Relaxed structures: Pm-3m TbHg(111) on P-3m1 Ni2In3(10-10)

2 cells of TbHg(111) on 2 of Ni2In3(10-10), with [10-1] along [0001]; the film is strained by +0.8% and −3.3% in the plane and +1.2% along its normal. The learned potential PET-MAD placed the film on the substrate, for up to three pairs of terminations. DFT then relaxed up to 6 Å on each side of the interface, with the rest of the substrate held and the rest of the film rigid, and the same atoms of each slab alone.

The interface (12 Hg, 24 In, 16 Ni and 12 Tb atoms), relaxed in r2SCAN+rVV10:
64
Lattice="0 5.2639 0 -8.7541 0 0 0 0 40.32" pbc="T T F"
In -6.562 4.986 6.679
In -2.185 4.986 6.679
In -4.379 1.887 7.835
In -0.002 1.887 7.835
Ni -8.751 4.534 7.958
Ni -4.374 4.534 7.958
Ni -6.565 0.733 9.219
Ni -2.188 0.733 9.219
In -6.565 3.366 9.275
In -2.188 3.366 9.275
In -4.377 0.034 10.473
In 0.001 0.034 10.473
In -6.567 1.847 11.763
In -2.19 1.847 11.763
Ni -6.564 4.503 11.755
Ni -2.187 4.503 11.755
Ni -4.377 0.744 13
Ni 0 0.744 13
In -4.377 3.402 13
In 0 3.402 13
In -6.566 0 14.264
In -2.189 0 14.264
In -4.377 1.862 15.527
In 0 1.862 15.527
Ni -4.377 4.52 15.527
Ni 0 4.52 15.527
Ni -2.191 0.757 16.745
In -2.184 3.44 16.741
Ni -6.564 0.733 16.793
In -6.568 3.372 16.824
In -8.745 0 18.056
In -4.384 5.235 18.057
In -2.238 1.872 19.108
Ni -6.566 4.501 19.321
Ni -2.169 4.569 19.364
In -6.532 1.849 19.455
In -0.086 3.352 20.519
Ni -0.025 0.708 20.607
Ni -4.356 0.786 20.606
In -4.249 3.496 20.619
Tb -6.617 4.912 21.995
Tb -2.193 1.621 22.09
Hg -5.122 2.026 23.131
Hg -0.748 4.502 23.198
Tb -8.127 1.948 24.087
Tb -3.791 4.585 24.102
Hg -2.352 1.981 25.28
Hg -6.743 4.571 25.271
Tb -5.272 1.946 26.25
Tb -0.902 4.601 26.262
Hg -8.204 1.957 27.337
Hg -3.827 4.589 27.337
Tb -2.368 1.957 28.417
Tb -6.745 4.589 28.417
Hg -5.305 1.959 29.473
Hg -0.928 4.591 29.473
Tb -8.24 1.952 30.551
Tb -3.863 4.584 30.551
Hg -2.421 1.956 31.719
Hg -6.798 4.588 31.719
Tb -5.35 1.953 32.699
Tb -0.973 4.585 32.699
Hg -8.324 1.955 33.596
Hg -3.947 4.587 33.596

The strained slab of Pm-3m TbHg(111) alone (12 Hg and 12 Tb atoms), relaxed in r2SCAN+rVV10:
24
Lattice="0 5.2639 0 -8.7541 0 0 0 0 25.6" pbc="T T F"
Tb -2.281 1.964 7.156
Tb -6.66 4.596 7.155
Hg -5.226 1.964 7.897
Hg -0.849 4.596 7.903
Tb -8.144 1.965 9.112
Tb -3.77 4.597 9.109
Hg -2.328 1.966 10.239
Hg -6.706 4.598 10.24
Tb -5.276 1.965 11.248
Tb -0.901 4.597 11.249
Hg -8.217 1.966 12.331
Hg -3.84 4.597 12.331
Tb -2.381 1.966 13.41
Tb -6.758 4.597 13.41
Hg -5.317 1.968 14.467
Hg -0.94 4.6 14.467
Tb -8.253 1.961 15.544
Tb -3.876 4.593 15.544
Hg -2.433 1.964 16.712
Hg -6.811 4.596 16.712
Tb -5.363 1.962 17.692
Tb -0.986 4.594 17.692
Hg -8.337 1.963 18.589
Hg -3.96 4.595 18.589

The interface (12 Hg, 24 In, 16 Ni and 12 Tb atoms), relaxed in r2SCAN+rVV10:
64
Lattice="0 5.2639 0 -8.7541 0 0 0 0 40.32" pbc="T T F"
In -6.562 4.986 6.678
In -2.185 4.986 6.678
In -4.379 1.887 7.835
In -0.002 1.887 7.835
Ni -8.751 4.534 7.957
Ni -4.374 4.534 7.957
Ni -6.565 0.733 9.219
Ni -2.188 0.733 9.219
In -6.565 3.366 9.274
In -2.188 3.366 9.274
In -4.377 0.034 10.472
In 0.001 0.034 10.472
In -6.567 1.847 11.762
In -2.19 1.847 11.762
Ni -6.564 4.503 11.754
Ni -2.187 4.503 11.754
Ni -4.377 0.744 12.999
Ni 0 0.744 12.999
In -4.377 3.402 12.999
In 0 3.402 12.999
In -6.566 0 14.263
In -2.189 0 14.263
In -4.377 1.862 15.526
In 0 1.862 15.526
Ni -4.377 4.52 15.526
Ni 0 4.52 15.526
Ni -6.563 0.748 16.749
Ni -2.199 0.734 16.819
In -2.158 3.393 16.803
In -6.613 3.391 16.863
In -4.418 5.112 17.973
In -8.721 0.139 18.059
In -2.188 1.801 19.335
Ni -2.276 4.476 19.315
In -6.526 1.77 19.375
Ni -6.465 4.461 19.529
In -0.056 3.563 20.195
Ni -4.349 0.657 20.321
Ni -8.709 0.911 20.808
In -4.353 3.252 20.753
Hg -2.463 0.051 21.964
Hg -7.166 2.942 22.282
Tb -5.733 0.324 22.505
Tb -1.468 2.653 22.843
Hg -8.654 0.051 23.941
Hg -4.392 2.827 24.092
Tb -2.876 0.142 25.068
Tb -7.307 2.711 25.183
Hg -5.8 0.069 25.981
Hg -1.477 2.778 26.129
Tb -0.015 0.109 27.19
Tb -4.392 2.741 27.19
Hg -2.933 0.109 28.269
Hg -7.31 2.741 28.269
Tb -5.881 0.104 29.304
Tb -1.504 2.736 29.304
Hg -0.062 0.107 30.469
Hg -4.439 2.739 30.469
Tb -3.015 0.099 31.541
Tb -7.392 2.731 31.541
Hg -5.936 0.104 32.836
Hg -1.559 2.736 32.836
Tb -0.126 0.102 33.575
Tb -4.503 2.734 33.575

The strained slab of Pm-3m TbHg(111) alone (12 Hg and 12 Tb atoms), relaxed in r2SCAN+rVV10:
24
Lattice="0 5.2639 0 -8.7541 0 0 0 0 25.6" pbc="T T F"
Hg -2.843 0.035 7.059
Hg -7.22 2.678 7.061
Tb -5.806 0.045 7.897
Tb -1.432 2.667 7.895
Hg -8.734 0.037 8.892
Hg -4.357 2.676 8.902
Tb -2.922 0.042 10.047
Tb -7.305 2.668 10.048
Hg -5.87 0.037 11.125
Hg -1.494 2.675 11.127
Tb -0.046 0.039 12.197
Tb -4.423 2.671 12.197
Hg -2.964 0.039 13.276
Hg -7.341 2.671 13.276
Tb -5.912 0.035 14.311
Tb -1.535 2.667 14.311
Hg -0.093 0.037 15.476
Hg -4.47 2.67 15.476
Tb -3.046 0.029 16.548
Tb -7.423 2.661 16.548
Hg -5.967 0.034 17.843
Hg -1.59 2.666 17.843
Tb -0.157 0.033 18.582
Tb -4.534 2.665 18.582

The interface (12 Hg, 24 In, 16 Ni and 12 Tb atoms), relaxed in r2SCAN+rVV10:
64
Lattice="0 5.2639 0 -8.7541 0 0 0 0 40.32" pbc="T T F"
In -6.566 1.731 6.821
In -2.189 1.731 6.821
Ni -6.563 4.425 7.064
Ni -2.186 4.425 7.064
In -8.753 3.393 7.932
In -4.376 3.393 7.932
Ni -4.379 0.707 8.051
Ni -0.002 0.707 8.051
In -6.565 5.263 9.407
In -2.188 5.263 9.407
In -4.378 1.867 10.553
In -0.001 1.867 10.553
Ni -8.752 4.497 10.633
Ni -4.375 4.497 10.633
Ni -6.566 0.744 11.874
Ni -2.189 0.744 11.874
In -6.566 3.402 11.874
In -2.189 3.402 11.874
In -4.377 0 13.137
In 0 0 13.137
In -6.566 1.862 14.401
In -2.189 1.862 14.401
Ni -6.566 4.52 14.401
Ni -2.189 4.52 14.401
In -4.349 3.45 15.586
Ni -8.75 0.75 15.652
Ni -4.395 0.773 15.652
In -0.037 3.402 15.719
In -6.586 5.146 16.888
In -2.192 0.118 16.952
In -4.545 1.926 18.013
In -8.702 1.863 18.27
Ni -8.737 4.564 18.309
Ni -4.416 4.603 18.31
In -2.28 3.292 19.034
Ni -6.588 0.871 19.276
Ni -2.166 0.656 19.573
In -6.45 3.555 19.65
In -4.482 0.713 20.769
In -0.364 4.211 20.922
Tb -7.438 1.343 21.784
Tb -3.253 3.449 21.945
Hg -1.647 1 22.861
Hg -6.104 3.897 23.037
Tb -0.302 3.69 24.041
Tb -4.614 1.154 24.068
Hg -7.555 1.083 25.11
Hg -3.197 3.827 25.19
Tb -1.733 1.152 26.131
Tb -6.145 3.753 26.18
Hg -4.692 1.141 27.238
Hg -0.315 3.773 27.238
Tb -7.61 1.141 28.317
Tb -3.233 3.773 28.317
Hg -1.792 1.143 29.374
Hg -6.169 3.775 29.374
Tb -4.728 1.136 30.452
Tb -0.351 3.768 30.452
Hg -7.662 1.14 31.619
Hg -3.285 3.772 31.619
Tb -1.838 1.137 32.6
Tb -6.215 3.769 32.6
Hg -4.812 1.139 33.497
Hg -0.435 3.771 33.497
